Relaxed structures: Bi2Te3 on HfSSe

In the stack, the two sheets are strained by up to about 3% to share a cell.

The stack (Bi6Hf4S4Se4Te9), relaxed in r2SCAN+rVV10:
27
Lattice="7.4748 0 0 -3.7374 6.4733 0 0 0 28.0477" pbc="T T F"
S 0 2.159 7.018
S 3.738 2.156 7.024
S -1.866 5.394 7.022
S 1.866 5.395 7.021
Hf -0.001 0.001 8.385
Hf -1.864 3.235 8.383
Hf 1.867 3.238 8.383
Hf -0.001 6.472 8.383
Se 1.86 1.086 9.967
Se 5.602 1.072 9.973
Se 0.002 4.316 9.981
Se 3.748 4.314 9.957
Te 2.812 0.157 13.456
Te -0.927 2.336 13.45
Te 2.783 4.49 13.466
Bi 0.31 0.173 15.199
Bi 4.05 2.326 15.199
Bi 0.307 4.484 15.204
Te 5.295 0.174 17.271
Te 1.559 2.324 17.272
Te -2.187 4.485 17.273
Bi 2.801 0.17 19.343
Bi -0.936 2.328 19.344
Bi 2.803 4.485 19.344
Te 0.309 0.169 21.084
Te 4.047 2.328 21.084
Te 0.31 4.486 21.084
